Relaxed surfaces of Sr2PtO8H8 (P21/c)

Miller indices refer to the conventional cell with roughly a = 6.1 Å, b = 11.2 Å, c = 6.1 Å, beta = 113.5°. A slab's termination, or an adsorbate's site, needn't be the most stable one. Unless it was free, the lattice is the bulk crystal's, which may come from another functional.

A (100) slab (32 H, 32 O, 4 Pt and 8 Sr atoms), relaxed in r2SCAN:
76
Lattice="6.0104 0 0 0 11.058 0 0 0 27.8358" pbc="T T F"
H 4.023 7.643 7.441
H 1.018 8.944 7.441
O 4.048 7.563 8.396
O 1.043 9.024 8.396
H 2.901 6.445 8.874
H 5.906 10.142 8.874
O 2.222 5.874 9.343
O 5.227 10.713 9.343
H 1.476 1.111 9.645
H 4.481 4.418 9.645
Sr 0.032 7.165 9.745
Sr 3.037 9.422 9.745
H 4.935 1.919 10.203
H 1.93 3.61 10.203
O 1.73 0.603 10.422
O 4.735 4.926 10.422
O 5.167 1.813 11.135
O 2.162 3.716 11.135
Pt 2.957 5.58 11.176
O 3.79 7.419 11.214
O 0.785 9.168 11.214
Pt 5.963 11.007 11.176
O 1.201 6.222 11.905
O 4.207 10.365 11.905
H 4.024 7.62 12.137
H 1.019 8.967 12.137
Sr 2.951 1.412 12.579
Sr 5.956 4.117 12.579
H 1.451 6.901 12.593
H 4.456 9.686 12.593
O 0.64 0.275 13.067
O 3.645 5.254 13.067
H 5.576 8.181 13.284
H 2.571 8.406 13.284
H 0.011 0.914 13.436
H 3.016 4.615 13.436
O 1.812 8.027 13.744
O 4.817 8.56 13.744
O 4.829 2.498 14.092
O 1.824 3.031 14.092
H 0.62 6.443 14.399
H 3.625 10.144 14.399
H 1.065 2.652 14.552
H 4.071 2.877 14.552
O 6.001 5.804 14.769
O 2.996 10.783 14.769
H 5.19 1.372 15.243
H 2.185 4.157 15.243
Sr 3.691 6.941 15.257
Sr 0.685 9.646 15.257
H 2.617 2.091 15.698
H 5.622 3.438 15.698
O 5.44 0.693 15.931
O 2.435 4.836 15.931
O 2.851 1.89 16.622
O 5.856 3.639 16.622
Pt 3.684 0.051 16.66
Pt 0.679 5.478 16.66
O 1.474 7.342 16.701
O 4.479 9.245 16.701
O 4.912 6.132 17.414
O 1.906 10.455 17.414
H 1.706 7.448 17.632
H 4.711 9.139 17.632
Sr 0.599 1.636 18.091
Sr 3.604 3.893 18.091
H 5.165 6.64 18.191
H 2.16 9.947 18.191
O 4.419 0.345 18.493
O 1.414 5.184 18.493
H 3.74 0.916 18.961
H 0.735 4.613 18.961
O 2.593 2.034 19.439
O 5.599 3.495 19.439
H 2.618 2.114 20.395
H 5.623 3.415 20.395

A (010) slab (16 H, 16 O, 2 Pt and 4 Sr atoms), relaxed in r2SCAN:
38
Lattice="6.003 0 0 -2.3773 5.5203 0 0 0 26.6741" pbc="T T F"
H 0.165 5.513 7.268
O 2.354 0.351 8.138
H 0.47 0.803 8.34
O -0.372 0.913 8.827
H -0.645 4.739 9.092
Sr 3.415 2.126 9.354
H 1.61 4.693 9.44
O -1.118 4.19 9.797
O 2.086 4.271 10.176
Pt -0.008 0.025 10.584
O 1.522 1.289 10.972
O 4.706 1.399 11.333
H 2.019 0.86 11.688
Sr 0.191 3.384 11.914
H 4.175 0.911 12.024
O -1.968 4.752 12.414
H 3.289 4.195 12.699
O 3.246 0.161 13.135
H 2.746 2.341 13.193
O 2.057 2.921 13.54
H 1.557 5.101 13.481
H 4.478 1.435 13.975
O -0.779 1.992 14.26
H 2.986 3.671 14.65
Sr 1.38 0.623 14.76
H 0.83 3.62 14.986
O 3.517 4.159 15.341
O 0.333 4.049 15.702
Pt -1.197 2.785 16.09
O 3.275 1.511 16.498
O 0.071 1.429 16.877
H 2.799 1.933 17.234
Sr 2.227 4.886 17.32
H 0.544 1.979 17.582
O -1.56 3.673 17.847
H -0.719 3.563 18.334
O 1.165 3.111 18.536
H 1.354 2.753 19.406

A (100) slab (48 H, 48 O, 6 Pt and 12 Sr atoms), relaxed in r2SCAN with the first 54 atoms held:
114
Lattice="6.0104 0 0 0 11.058 0 0 0 33.3492" pbc="T T F"
O 0.598 0.29 13.053
O 3.603 5.239 13.053
H 5.541 8.185 13.213
H 2.536 8.402 13.213
H 0.003 0.968 13.403
H 3.008 4.561 13.403
O 1.739 8.049 13.621
O 4.745 8.538 13.621
O 4.902 2.52 14.215
O 1.897 3.009 14.215
H 0.628 6.497 14.433
H 3.633 10.09 14.433
H 1.1 2.656 14.622
H 4.105 2.873 14.622
O 0.033 5.819 14.782
O 3.038 10.768 14.782
Sr 3.642 6.935 15.178
Sr 0.636 9.652 15.178
H 5.203 1.365 15.36
H 2.198 4.164 15.36
H 2.607 2.121 15.861
H 5.612 3.408 15.861
O 5.412 0.671 16.038
O 2.406 4.858 16.038
O 1.424 7.373 16.588
O 4.43 9.214 16.588
Pt 3.636 0 16.675
Pt 0.631 5.529 16.675
O 2.842 1.844 16.761
O 5.848 3.685 16.761
O 4.866 6.2 17.311
O 1.86 10.387 17.311
H 1.66 7.65 17.489
H 4.665 8.937 17.489
H 5.074 6.894 17.989
H 2.069 9.693 17.989
Sr 0.625 1.406 18.172
Sr 3.63 4.123 18.172
O 4.234 0.29 18.567
O 1.228 5.239 18.567
H 3.167 8.185 18.727
H 0.162 8.402 18.727
H 3.639 0.968 18.916
H 0.634 4.561 18.916
O 5.375 8.049 19.134
O 2.37 8.538 19.134
O 2.527 2.52 19.729
O 5.533 3.009 19.729
H 4.264 6.497 19.946
H 1.259 10.09 19.946
H 4.736 2.656 20.136
H 1.731 2.873 20.136
O 3.669 5.819 20.296
O 0.664 10.768 20.296
H 3.983 7.633 7.406
H 0.978 8.954 7.406
O 4.012 7.562 8.362
O 1.007 9.025 8.362
H 2.873 6.426 8.855
H 5.879 10.161 8.855
O 2.2 5.849 9.322
O 5.205 10.738 9.322
H 1.469 1.145 9.665
H 4.474 4.384 9.665
Sr 0 7.154 9.705
Sr 3.005 9.433 9.705
H 4.897 1.979 10.252
H 1.891 3.55 10.252
O 1.711 0.622 10.437
O 4.716 4.907 10.437
O 5.148 1.837 11.172
O 2.143 3.692 11.172
Pt 2.927 5.565 11.158
O 3.746 7.409 11.16
O 0.741 9.178 11.16
Pt 5.932 11.022 11.158
O 1.16 6.206 11.861
O 4.165 10.381 11.861
H 3.995 7.628 12.078
H 0.989 8.959 12.078
H 1.401 6.909 12.53
H 4.406 9.678 12.53
Sr 2.95 1.403 12.627
Sr 5.955 4.126 12.627
Sr 1.317 6.932 20.722
Sr 4.322 9.655 20.722
H 2.866 1.38 20.819
H 5.871 4.149 20.819
H 0.272 2.099 21.271
H 3.277 3.43 21.271
O 3.107 0.677 21.489
O 0.102 4.852 21.489
Pt 1.34 0.036 22.191
O 0.52 1.88 22.189
O 3.526 3.649 22.189
Pt 4.345 5.493 22.191
O 5.129 7.366 22.177
O 2.124 9.221 22.177
O 2.556 6.151 22.913
O 5.561 10.436 22.913
H 5.381 7.508 23.098
H 2.375 9.079 23.098
Sr 4.267 1.625 23.644
Sr 1.261 3.904 23.644
H 2.798 6.674 23.684
H 5.803 9.913 23.684
O 2.067 0.32 24.028
O 5.073 5.209 24.028
H 1.393 0.897 24.494
H 4.399 4.632 24.494
O 0.255 2.033 24.987
O 3.26 3.496 24.987
H 0.284 2.104 25.943
H 3.289 3.425 25.943
